Relaxed surfaces of KAlS2O8 (P-3m1)

Miller indices refer to the conventional cell with roughly a = 5.0 Å, c = 7.5 Å. A slab's termination, or an adsorbate's site, needn't be the most stable one. Unless it was free, the lattice is the bulk crystal's, which may come from another functional.

A (0001) slab (4 Al, 4 K, 32 O and 8 S atoms), relaxed in r2SCAN with the first 22 atoms held:
48
Lattice="4.9828 0 0 0 8.6305 0 0 0 30.6918" pbc="T T F"
O 1.289 0.744 12.695
O 3.694 0.744 12.695
O 2.491 2.827 12.695
O 1.203 5.059 12.695
O 3.78 5.059 12.695
O 0 7.142 12.695
S 2.491 1.438 13.195
S 0 5.754 13.195
O 2.491 1.438 14.639
O 0 5.754 14.639
K 0 0 15.346
K 2.491 4.315 15.346
O 0 2.877 16.052
O 2.491 7.192 16.052
S 0 2.877 17.497
S 2.491 7.192 17.497
O 0 1.488 17.997
O 1.203 3.571 17.997
O 3.78 3.571 17.997
O 2.491 5.803 17.997
O 1.289 7.886 17.997
O 3.694 7.886 17.997
K 0 0.032 8.107
O 0 2.779 8.489
O 2.491 7.299 8.482
S 0 2.865 9.93
S 2.491 7.2 9.934
O 1.195 3.56 10.43
O 3.788 3.56 10.43
O 2.491 5.81 10.39
O 1.285 7.885 10.443
O 3.698 7.885 10.443
O 0 1.475 10.464
Al 2.491 4.306 11.528
Al 0 0.006 11.595
Al 2.491 4.309 19.097
Al 0 0.01 19.164
O 2.491 2.84 20.228
O 1.207 5.061 20.249
O 3.776 5.061 20.249
O 1.296 0.755 20.262
O 3.686 0.755 20.262
O 0 7.135 20.302
S 2.491 1.45 20.762
S 0 5.746 20.758
O 2.491 1.536 22.202
O 0 5.647 22.21
K 2.491 4.283 22.585

A (0001) slab (2 Al, 2 K, 16 O and 4 S atoms), relaxed in r2SCAN with the first 8 atoms held:
24
Lattice="4.9828 0 0 -2.4914 4.3152 0 0 0 29.9852" pbc="T T F"
O 1.289 0.744 12.695
O 3.694 0.744 12.695
O 2.491 2.827 12.695
S 2.491 1.438 13.195
O 2.491 1.438 14.639
K 0 0 15.346
O 0 2.877 16.052
S 0 2.877 17.497
K 0 0 7.986
O 0 2.877 8.478
S 0 2.877 9.945
O 0 1.481 10.415
O -1.209 3.575 10.415
O 1.209 3.575 10.415
Al 0 0 11.649
O 0 1.479 17.955
O -1.211 3.576 17.955
O 1.211 3.576 17.955
Al 0 0 19.195
O 1.304 0.753 20.199
O 3.678 0.753 20.199
O 2.491 2.809 20.199
S 2.491 1.438 20.751
O 2.491 1.438 22.174

A (10-12) slab (4 Al, 4 K, 32 O and 8 S atoms), relaxed in r2SCAN with the first 20 atoms held:
48
Lattice="4.9828 0 0 0 11.4773 0 0 0 26.8241" pbc="T T F"
O 1.203 9.421 11.629
O 3.78 9.421 11.629
S 0 8.569 11.711
K 0 4.987 11.99
Al 2.491 10.726 11.99
S 0 1.406 12.269
O 1.203 0.554 12.35
O 3.78 0.554 12.35
O 0 7.854 13.002
O 0 2.358 13.355
O 2.491 4.372 13.469
O 2.491 10.353 13.822
O 1.289 6.176 14.474
O 3.694 6.176 14.474
S 2.491 5.324 14.555
K 2.491 1.743 14.834
Al 0 7.481 14.834
S 2.491 9.639 15.113
O 1.289 8.787 15.195
O 3.694 8.787 15.195
O 2.491 10.511 7.93
O 2.491 5.496 8.299
O 1.272 0.991 8.611
O 3.711 0.991 8.611
S 2.491 0.166 8.812
O 1.275 3.519 8.897
O 3.708 3.519 8.897
Al 0 2.243 9.144
K 2.491 8 9.111
S 2.491 4.356 9.186
O 2.491 11.199 10.224
O 2.491 4.715 10.602
O 0 7.614 10.619
O 0 2.119 10.956
O 2.491 4.611 15.868
O 0 2.015 16.222
O 2.491 10.593 16.206
O 0 7.009 16.6
S 0 2.374 17.638
Al 2.491 4.487 17.681
K 0 10.207 17.713
O 1.216 3.211 17.928
O 3.766 3.211 17.928
S 0 6.564 18.012
O 1.22 5.739 18.213
O 3.763 5.739 18.213
O 0 1.234 18.525
O 0 7.696 18.894

A (10-11) slab (6 Al, 6 K, 48 O and 12 S atoms), relaxed in r2SCAN with the first 30 atoms held:
72
Lattice="9.0593 0 0 -2.7406 9.5813 0 0 0 26.8469" pbc="T T F"
O 0.655 2.779 11.528
K 3.578 3.615 11.549
O -0.715 7.569 11.528
K 2.208 8.405 11.549
O 6.501 4.451 11.57
O 5.131 9.242 11.57
S 0.411 2.709 12.983
S -0.959 7.5 12.983
O 4.168 1.192 13.149
O 2.798 5.983 13.149
O -0.007 1.339 13.338
O -0.668 3.651 13.338
O -1.377 6.129 13.338
O -2.038 8.442 13.338
Al 6.737 4.518 13.423
Al 5.367 9.309 13.423
O 6.454 0.595 13.509
O 5.792 2.908 13.509
O 5.083 5.386 13.509
O 4.422 7.698 13.509
O 1.618 3.054 13.698
O 0.247 7.845 13.698
S 5.374 1.537 13.864
S 4.004 6.328 13.864
K 2.208 0.631 15.298
O 5.131 1.468 15.319
O 6.974 4.586 15.277
K 0.837 5.422 15.298
O 3.76 6.258 15.319
O 5.603 9.377 15.277
O 3.269 1.008 7.695
O 2.137 5.942 7.958
K 5.762 1.632 8.166
S 2.805 0.724 9.029
O 1.195 4.031 9.068
S 1.433 5.554 9.133
O -0.172 8.814 9.148
O 0.054 6.198 9.155
O 1.497 1.416 9.281
O 5.418 3.996 9.483
O 4.025 8.903 9.467
O 7.795 3.782 9.655
O 6.419 8.579 9.658
O 8.131 1.235 9.759
Al 0.274 2.677 9.78
O 6.713 5.995 9.764
Al -1.132 7.41 9.773
O 3.756 1.102 10.077
S 6.599 4.546 10.098
S 5.239 9.349 10.097
O 2.076 5.822 10.413
O 0.969 8.005 16.434
S 6.865 4.479 16.75
S 5.505 9.281 16.749
O 2.03 3.145 16.77
Al 5.511 1.569 17.067
O 6.714 3.011 17.088
Al 4.177 6.417 17.074
O 5.392 7.832 17.083
O 7.05 0.464 17.192
O 5.685 5.249 17.189
O 0.368 0.25 17.364
O -0.98 4.925 17.38
O 4.289 2.831 17.566
O 3.217 5.014 17.699
O 2.991 7.63 17.691
S 1.612 8.274 17.714
O 4.59 0.216 17.779
S 2.981 3.522 17.818
K 0.023 2.614 18.681
O 0.908 7.886 18.889
O 2.517 3.239 19.152

A (11-22) slab (6 Al, 6 K, 48 O and 12 S atoms), relaxed in r2SCAN with the first 28 atoms held:
72
Lattice="8.6305 0 0 0 9.0593 0 0 0 29.3476" pbc="T T F"
O 2.827 2.734 12.175
S 1.438 3.152 12.45
S 2.877 8.115 12.736
O 1.488 8.533 13.011
O 0.744 2.073 13.18
O 1.438 4.358 13.245
O 5.059 2.025 13.252
Al 0 0.419 13.633
K 4.315 4.948 13.633
O 7.192 5.538 14.022
O 3.571 7.871 14.015
O 7.886 7.824 14.087
O 7.142 1.364 14.256
S 5.754 1.782 14.531
S 7.192 6.745 14.817
O 5.803 7.163 15.092
O 0.744 0.655 15.332
O 5.059 0.702 15.26
O 5.754 2.988 15.326
K 0 3.578 15.714
Al 4.315 8.108 15.714
O 2.877 4.168 16.103
O 7.886 6.501 16.096
O 3.571 6.454 16.168
O 2.827 9.053 16.337
S 1.438 0.411 16.612
S 2.877 5.374 16.897
O 1.488 5.792 17.172
O 2.486 0.125 8.396
O 1.438 2.372 8.601
O 5.172 4.453 9.01
S 2.234 1.231 9.267
O 7.418 3.691 9.493
K 4.544 7.09 9.515
O 7.455 1.142 9.695
O 3.515 1.775 9.803
Al 0.058 2.425 9.815
S 6.074 4.123 10.083
O 7.227 7.846 10.147
O 1.302 0.943 10.398
S 7.044 0.106 10.69
O 5.57 2.97 10.912
O 5.606 0.332 10.955
O 6.302 5.232 11.003
O 0.685 3.436 11.185
Al 4.37 1.704 11.475
K 0.052 6.208 11.702
O 7.806 0.319 11.934
O 2.903 6.909 11.93
O 3.507 0.17 12.035
O 0.808 8.357 17.313
O 1.412 1.617 17.418
O 5.139 8.207 17.414
K 4.264 2.319 17.645
Al 8.575 6.822 17.872
O 3.631 5.09 18.163
O 6.644 3.295 18.345
O 7.376 5.556 18.435
O 7.34 8.195 18.392
S 5.902 8.421 18.658
O 3.013 7.584 18.949
O 5.718 0.68 19.201
S 6.871 4.403 19.265
Al 4.257 6.102 19.533
O 0.8 6.751 19.545
O 5.491 7.384 19.652
K 8.401 1.437 19.833
O 5.528 4.836 19.854
S 2.081 7.295 20.081
O 7.774 4.074 20.338
O 2.878 6.155 20.747
O 1.829 8.402 20.952
